Relaxed structures: Fddd Sc2Se3(001) on R-3m RbLaO2(10-14)

3 cells of Sc2Se3(001) on 4 of RbLaO2(10-14), with [100] along [1-210]; the film is strained by −3.2% and −4.2% in the plane and +1.9% along its normal. The learned potential PET-MAD placed the film on the substrate, for up to three pairs of terminations. DFT then relaxed up to 6 Å on each side of the interface, with the rest of the substrate held and the rest of the film rigid, and the same atoms of each slab alone.

The interface (28 La, 56 O, 28 Rb, 48 Sc and 72 Se atoms), relaxed in r2SCAN+rVV10:
232
Lattice="-7.4447 0 0 -3.7224 -15.5688 0 0 0 53.76" pbc="T T F"
Rb -7.441 -10.666 6.602
Rb -3.719 -10.666 6.602
Rb -7.441 -2.881 6.602
Rb -3.719 -2.881 6.602
O -9.307 -8.293 6.804
O -5.585 -8.293 6.804
O -5.585 -0.509 6.804
O -1.862 -0.509 6.804
La -7.446 -14.626 6.92
La -3.724 -14.626 6.92
La -7.446 -6.841 6.92
La -3.724 -6.841 6.92
O -9.306 -12.958 7.102
O -5.584 -12.958 7.102
O -5.584 -5.174 7.102
O -1.861 -5.174 7.102
O -7.442 -14.351 9.244
O -3.72 -14.351 9.244
O -7.442 -6.566 9.244
O -3.72 -6.566 9.244
La -9.309 -12.728 9.47
La -5.586 -12.728 9.47
Rb -9.303 -8.913 9.538
Rb -5.58 -8.913 9.538
La -5.586 -4.944 9.47
La -1.864 -4.944 9.47
Rb -5.58 -1.128 9.538
Rb -1.858 -1.128 9.538
O -7.444 -11.172 9.749
O -3.722 -11.172 9.749
O -7.444 -3.388 9.749
O -3.722 -3.388 9.749
O -9.306 -12.599 11.961
O -5.583 -12.599 11.961
O -5.583 -4.814 11.961
O -1.861 -4.814 11.961
Rb -7.445 -14.904 12.199
Rb -3.722 -14.904 12.199
La -7.445 -11.012 12.199
La -3.722 -11.012 12.199
Rb -7.445 -7.12 12.199
Rb -3.722 -7.12 12.199
La -7.445 -3.228 12.199
La -3.722 -3.228 12.199
O -9.306 -9.425 12.437
O -5.583 -9.425 12.437
O -5.583 -1.641 12.437
O -1.861 -1.641 12.437
O -7.445 -10.819 14.649
O -3.722 -10.819 14.649
O -7.445 -3.034 14.649
O -3.722 -3.034 14.649
Rb -9.306 -13.124 14.887
Rb -5.583 -13.124 14.887
La -9.306 -9.232 14.887
La -5.583 -9.232 14.887
Rb -5.583 -5.34 14.887
Rb -1.861 -5.34 14.887
La -5.583 -1.448 14.887
La -1.861 -1.448 14.887
O -7.445 -15.43 15.125
O -3.722 -15.43 15.125
O -7.445 -7.645 15.125
O -3.722 -7.645 15.125
O -9.306 -9.039 17.337
O -5.583 -9.039 17.337
O -5.583 -1.255 17.337
O -1.861 -1.255 17.337
La -7.445 -15.236 17.575
La -3.722 -15.236 17.575
Rb -7.445 -11.344 17.575
Rb -3.722 -11.344 17.575
La -7.445 -7.452 17.575
La -3.722 -7.452 17.575
Rb -7.445 -3.56 17.575
Rb -3.722 -3.56 17.575
O -9.306 -13.65 17.813
O -5.583 -13.65 17.813
O -5.583 -5.865 17.813
O -1.861 -5.865 17.813
O -7.46 -7.294 19.976
O -3.707 -7.294 19.975
O -7.418 -15.012 20.073
O -3.747 -15.011 20.075
La -5.582 -13.474 20.235
Rb -5.582 -9.6 20.199
La -5.582 -5.68 20.215
La -1.86 -5.686 20.2
Rb -5.583 -1.798 20.314
Rb -1.859 -1.846 20.28
La -9.304 -13.418 20.409
Rb -9.305 -9.426 20.506
O -7.423 -4.059 20.565
O -3.743 -4.059 20.564
O -7.388 -11.934 20.739
O -3.775 -11.932 20.736
O -1.861 -5.644 22.488
O -5.583 -5.516 22.465
O -9.306 -13.002 22.716
O -5.583 -10.294 22.747
O -1.861 -2.645 22.848
La -7.529 -4.139 22.962
La -3.636 -4.142 22.959
Rb -7.235 -7.674 23.143
La -7.409 -11.588 23.191
La -3.749 -11.582 23.191
Rb -3.929 -7.673 23.163
Rb -7.428 -0.205 23.211
Rb -3.714 -0.237 23.207
O -5.577 -13.307 23.735
O -9.302 -9.504 23.684
O -5.581 -2.821 23.82
Sc -9.291 -8.913 25.57
Se -1.837 -6.114 25.575
Se -5.579 -5.742 25.622
Sc -5.576 -13.614 25.753
Sc -5.578 -3.031 25.761
Se -1.854 -0.675 25.812
Se -9.294 -11.513 25.918
Se -5.567 -10.966 25.853
Se -5.571 -0.41 25.912
Se -7.447 -8.527 27.542
Se -3.684 -8.54 27.537
Sc -7.437 -5.913 27.525
Sc -3.698 -5.911 27.514
Se -7.479 -3.296 27.613
Se -3.675 -3.279 27.606
Se -7.395 -13.679 27.736
Se -3.751 -13.671 27.731
Sc -7.453 -0.686 27.732
Sc -3.697 -0.684 27.731
Sc -7.419 -11.106 27.763
Sc -3.719 -11.108 27.765
Se -5.544 -5.971 29.498
Se -1.866 -5.852 29.507
Sc -9.284 -8.468 29.591
Sc -5.579 -3.341 29.612
Se -5.57 -0.696 29.645
Sc -5.571 -13.687 29.685
Se -9.301 -11.11 29.66
Se -5.561 -11.025 29.676
Se -1.859 -0.765 29.667
Se -7.422 -13.732 31.597
Se -3.721 -13.643 31.597
Sc -7.432 -11.094 31.561
Se -7.443 -8.454 31.597
Se -3.7 -8.542 31.597
Sc -3.709 -5.904 31.561
Se -7.422 -3.353 31.597
Se -3.721 -3.264 31.597
Sc -7.432 -0.714 31.561
Sc -9.293 -13.689 33.517
Sc -5.572 -13.689 33.535
Se -9.291 -11.095 33.527
Se -5.568 -11.094 33.524
Sc -9.295 -8.5 33.535
Sc -5.571 -8.5 33.517
Se -5.569 -5.905 33.527
Se -1.846 -5.905 33.524
Sc -5.572 -3.31 33.535
Sc -1.849 -3.31 33.517
Se -5.568 -0.715 33.524
Se -1.846 -0.715 33.527
Se -7.442 -13.73 35.456
Se -3.701 -13.644 35.455
Sc -7.429 -11.091 35.491
Se -7.424 -8.454 35.455
Se -3.72 -8.54 35.456
Sc -3.706 -5.901 35.491
Se -7.442 -3.35 35.456
Se -3.701 -3.264 35.455
Sc -7.429 -0.711 35.491
Sc -9.29 -13.686 37.421
Sc -5.567 -8.497 37.421
Sc -1.845 -3.307 37.421
Se -5.58 -11.134 37.458
Se -9.285 -11.048 37.458
Se -5.562 -5.859 37.458
Se -1.857 -5.945 37.458
Se -5.58 -0.755 37.458
Se -1.84 -0.669 37.458
Se -7.429 -13.69 39.389
Se -3.707 -13.689 39.385
Sc -7.432 -11.094 39.397
Sc -3.71 -11.095 39.377
Se -7.429 -8.499 39.385
Se -3.707 -8.5 39.389
Sc -7.432 -5.905 39.377
Sc -3.71 -5.905 39.397
Se -7.429 -3.31 39.389
Se -3.707 -3.309 39.385
Sc -7.432 -0.715 39.397
Sc -3.71 -0.716 39.377
Se -5.562 -11.138 41.316
Se -9.305 -11.047 41.318
Se -5.582 -5.857 41.318
Se -1.839 -5.948 41.316
Se -5.562 -0.759 41.316
Se -1.86 -0.668 41.318
Sc -9.292 -13.688 41.351
Sc -5.57 -8.499 41.351
Sc -1.847 -3.309 41.351
Sc -3.711 -11.093 43.213
Sc -7.434 -5.904 43.213
Sc -3.711 -0.714 43.213
Se -7.436 -13.652 43.312
Se -3.707 -13.723 43.312
Se -7.429 -8.534 43.312
Se -3.714 -8.462 43.312
Se -7.436 -3.273 43.312
Se -3.707 -3.344 43.312
Se -9.225 -11.086 45.141
Se -5.643 -11.101 45.142
Se -5.503 -5.896 45.141
Se -1.921 -5.911 45.142
Se -5.643 -0.722 45.142
Se -1.78 -0.707 45.141
Sc -9.298 -13.687 45.297
Sc -5.573 -13.687 45.307
Sc -9.295 -8.497 45.307
Sc -5.576 -8.498 45.297
Sc -5.573 -3.308 45.307
Sc -1.853 -3.308 45.297
Sc -3.711 -11.09 46.838
Sc -7.433 -5.901 46.838
Sc -3.711 -0.711 46.838
Se -7.432 -13.766 47.219
Se -3.716 -13.609 47.218
Se -3.709 -8.577 47.219
Se -7.439 -8.42 47.218
Se -7.432 -3.387 47.219
Se -3.716 -3.23 47.218

The strained slab of Fddd Sc2Se3(001) alone (48 Sc and 72 Se atoms), relaxed in r2SCAN+rVV10:
120
Lattice="-7.4447 0 0 -3.7224 -15.5688 0 0 0 34.56" pbc="T T F"
Se -5.564 -11.168 6.506
Se -9.297 -11.015 6.506
Se -1.842 -5.979 6.506
Se -5.575 -5.825 6.506
Se -5.564 -0.789 6.506
Se -1.852 -0.635 6.506
Sc -5.57 -13.686 6.855
Sc -9.292 -8.497 6.855
Sc -5.57 -3.307 6.854
Sc -7.431 -11.092 8.433
Sc -3.708 -11.092 8.426
Sc -7.431 -5.902 8.426
Sc -3.709 -5.902 8.432
Sc -7.431 -0.713 8.432
Sc -3.708 -0.713 8.426
Se -7.485 -13.694 8.568
Se -3.654 -13.679 8.568
Se -7.376 -8.49 8.568
Se -3.763 -8.504 8.569
Se -7.485 -3.315 8.568
Se -3.654 -3.3 8.568
Se -9.282 -11.134 10.41
Se -5.58 -11.05 10.409
Se -5.559 -5.944 10.409
Se -1.857 -5.861 10.409
Se -1.837 -0.755 10.409
Se -5.58 -0.671 10.409
Sc -5.569 -13.687 10.511
Sc -9.291 -8.497 10.511
Sc -5.569 -3.308 10.511
Se -7.42 -13.731 12.42
Se -3.719 -13.642 12.42
Sc -7.43 -11.093 12.383
Se -7.441 -8.453 12.42
Se -3.698 -8.541 12.42
Sc -3.707 -5.903 12.383
Se -7.42 -3.352 12.42
Se -3.719 -3.263 12.42
Sc -7.43 -0.714 12.383
Sc -9.291 -13.689 14.34
Se -9.289 -11.094 14.349
Se -5.566 -11.094 14.347
Sc -5.569 -8.499 14.34
Se -5.567 -5.904 14.349
Se -1.844 -5.904 14.347
Sc -1.847 -3.309 14.34
Se -5.566 -0.714 14.347
Se -1.845 -0.715 14.349
Sc -5.57 -13.688 14.357
Sc -9.293 -8.499 14.357
Sc -5.57 -3.309 14.357
Se -7.44 -13.729 16.279
Se -3.7 -13.643 16.278
Sc -7.427 -11.09 16.313
Se -7.422 -8.453 16.278
Se -3.718 -8.539 16.279
Sc -3.704 -5.9 16.313
Se -7.44 -3.35 16.279
Se -3.7 -3.264 16.278
Sc -7.427 -0.711 16.313
Sc -9.288 -13.686 18.244
Sc -5.565 -8.496 18.244
Sc -1.843 -3.306 18.244
Se -5.578 -11.134 18.28
Se -9.283 -11.048 18.281
Se -5.56 -5.858 18.281
Se -1.855 -5.944 18.28
Se -5.578 -0.754 18.28
Se -1.838 -0.668 18.281
Se -7.428 -13.689 20.211
Se -3.705 -13.688 20.207
Sc -7.43 -11.094 20.22
Sc -3.708 -11.094 20.2
Se -7.427 -8.498 20.207
Se -3.705 -8.499 20.211
Sc -7.43 -5.905 20.2
Sc -3.708 -5.904 20.22
Se -7.427 -3.31 20.211
Se -3.705 -3.309 20.207
Sc -7.43 -0.714 20.22
Sc -3.708 -0.715 20.2
Se -5.56 -11.137 22.138
Se -9.303 -11.046 22.14
Se -5.58 -5.857 22.14
Se -1.837 -5.948 22.138
Se -5.56 -0.758 22.138
Se -1.858 -0.667 22.14
Sc -9.29 -13.688 22.174
Sc -5.568 -8.498 22.174
Sc -1.845 -3.308 22.174
Sc -3.709 -11.092 24.036
Sc -7.432 -5.903 24.036
Sc -3.709 -0.713 24.036
Se -7.434 -13.651 24.134
Se -3.705 -13.723 24.134
Se -7.427 -8.533 24.134
Se -3.712 -8.461 24.134
Se -7.434 -3.272 24.134
Se -3.705 -3.343 24.134
Se -9.223 -11.085 25.964
Se -5.641 -11.1 25.964
Se -5.501 -5.896 25.964
Se -1.919 -5.91 25.964
Se -5.641 -0.721 25.964
Se -1.778 -0.706 25.964
Sc -9.296 -13.686 26.12
Sc -5.571 -13.686 26.13
Sc -9.293 -8.496 26.13
Sc -5.574 -8.497 26.12
Sc -5.571 -3.307 26.13
Sc -1.851 -3.307 26.12
Sc -3.709 -11.089 27.661
Sc -7.431 -5.9 27.661
Sc -3.709 -0.71 27.661
Se -7.43 -13.765 28.041
Se -3.714 -13.608 28.041
Se -3.708 -8.576 28.041
Se -7.437 -8.419 28.041
Se -7.43 -3.386 28.041
Se -3.714 -3.229 28.041
